Relaxed structures: GaAs0.375Sb0.625/AlAs on AlAs0.875Sb0.125(001)

Each layer is strained to the substrate's lattice, and an alloy is one quasirandom cell.

Bulk GaAs0.375Sb0.625, strained in its (001) plane (GaAs0.375Sb0.625), relaxed in r2SCAN+rVV10:
{"group": "Pm", "cell": {"a": 8.101, "b": 8.101, "c": 12.238, "beta": 90.0}, "sites": [["As", "1a", 0.0048, 0, 0.4329], ["As", "1a", 0.4954, 0, 0.9424], ["As", "1a", 0.4964, 0, 0.4331], ["As", "1b", 0.494, 0.5, 0.4328], ["As", "2c", 0.2555, 0.2463, 0.1915], ["Ga", "1a", 0.2515, 0, 0.3118], ["Ga", "1a", 0.2628, 0, 0.8181], ["Ga", "1a", 0.7357, 0, 0.8214], ["Ga", "1a", 0.7504, 0, 0.3254], ["Ga", "1b", 0.2495, 0.5, 0.808], ["Ga", "1b", 0.2614, 0.5, 0.304], ["Ga", "1b", 0.736, 0.5, 0.3174], ["Ga", "1b", 0.7505, 0.5, 0.8118], ["Ga", "2c", 0.0012, 0.2359, 0.5559], ["Ga", "2c", 0.0128, 0.2499, 0.0737], ["Ga", "2c", 0.4894, 0.2378, 0.0645], ["Ga", "2c", 0.4977, 0.2499, 0.5473], ["Sb", "1a", 0.0029, 0, 0.9421], ["Sb", "1b", 0.0032, 0.5, 0.4339], ["Sb", "1b", 0.004, 0.5, 0.9418], ["Sb", "1b", 0.4962, 0.5, 0.9407], ["Sb", "2c", 0.2538, 0.245, 0.6833], ["Sb", "2c", 0.7453, 0.2454, 0.6834], ["Sb", "2c", 0.7467, 0.246, 0.1915]]}

A superlattice of the two layers (24 Al, 35 As, 24 Ga and 13 Sb atoms), relaxed in r2SCAN:
96
Lattice="8.1006 0 0 0 8.1006 0 0 0 35.1951" pbc="T T T"
Ga 3.967 0.024 0.788
Ga 3.967 4.027 0.788
Ga 0.097 4.053 0.821
Ga 0.097 8.098 0.821
As 2.046 0.014 2.31
Sb 6.066 0.016 2.322
As 2.046 4.036 2.31
Sb 6.066 4.035 2.322
Ga 2.086 6.075 3.713
Ga 2.033 2.025 3.776
Ga 6.076 2.025 3.948
Ga 5.982 6.075 3.886
As 0.037 2.025 5.281
As 4.017 2.025 5.279
Sb 0.025 6.075 5.336
As 3.996 6.075 5.275
Ga 4.03 0 6.692
Ga 4.03 4.05 6.692
Ga 0.012 0.125 6.812
Ga 0.012 3.926 6.812
Sb 2.06 0.043 8.377
Sb 6.036 0.04 8.375
Sb 2.059 4.008 8.377
Sb 6.036 4.01 8.375
Ga 2.021 6.075 9.913
Ga 2.128 2.025 10.039
Ga 6.082 6.075 9.956
Ga 5.96 2.025 10.075
Sb 4.023 6.075 11.545
Sb 0.022 2.025 11.568
As 4.015 2.025 11.564
Sb 0.032 6.075 11.565
Ga 3.973 0.102 13.069
Ga 3.973 3.948 13.069
Ga 0.103 0.001 13.191
Ga 0.103 4.049 13.191
As 2.079 0.034 14.63
Sb 6.046 0.038 14.646
As 2.079 4.016 14.63
Sb 6.046 4.012 14.646
Ga 2.132 6.075 16.008
Ga 2.04 2.025 16.122
Ga 5.938 6.075 16.186
Ga 6.08 2.025 16.307
As 0.052 2.025 17.632
As 4.012 2.025 17.638
Sb 0.031 6.075 17.569
As 3.988 6.075 17.634
Al 4.023 0.005 19.047
Al 4.023 4.046 19.047
Al 0.026 0.084 19.118
Al 0.026 3.966 19.118
As 2.043 0.014 20.52
As 6.057 0.014 20.467
As 2.043 4.037 20.52
As 6.057 4.037 20.467
Al 2.044 2.025 21.935
Al 6.055 2.025 21.901
Al 2.026 6.075 21.908
Al 6.075 6.075 21.875
As 4.058 2.025 23.342
As 8.092 2.025 23.306
As 4.058 6.075 23.307
As 8.093 6.075 23.303
Al 8.097 -0.001 24.718
Al 4.054 4.058 24.731
Al 8.097 4.051 24.718
Al 4.054 8.093 24.731
As 2.023 4.053 26.134
As 6.078 4.053 26.134
As 2.023 8.098 26.134
As 6.078 8.098 26.134
Al 2.025 2.025 27.546
Al 6.077 2.025 27.539
Al 2.024 6.075 27.549
Al 6.077 6.075 27.542
As 4.058 2.025 28.953
As 8.095 2.025 28.954
As 4.057 6.075 28.954
As 8.095 6.075 28.951
Al 4.062 0 30.365
Al 4.062 4.05 30.365
Al 8.092 4.053 30.361
Al 8.092 8.098 30.361
As 2.024 4.054 31.747
As 2.024 8.097 31.747
As 6.08 4.053 31.797
As 6.08 8.098 31.797
Al 2.013 2.025 33.138
Al 6.088 2.025 33.209
Al 2.029 6.075 33.153
Al 6.078 6.075 33.223
As 0.037 2.025 34.597
As 4.014 2.025 34.551
As 0.04 6.075 34.595
As 4.018 6.075 34.593
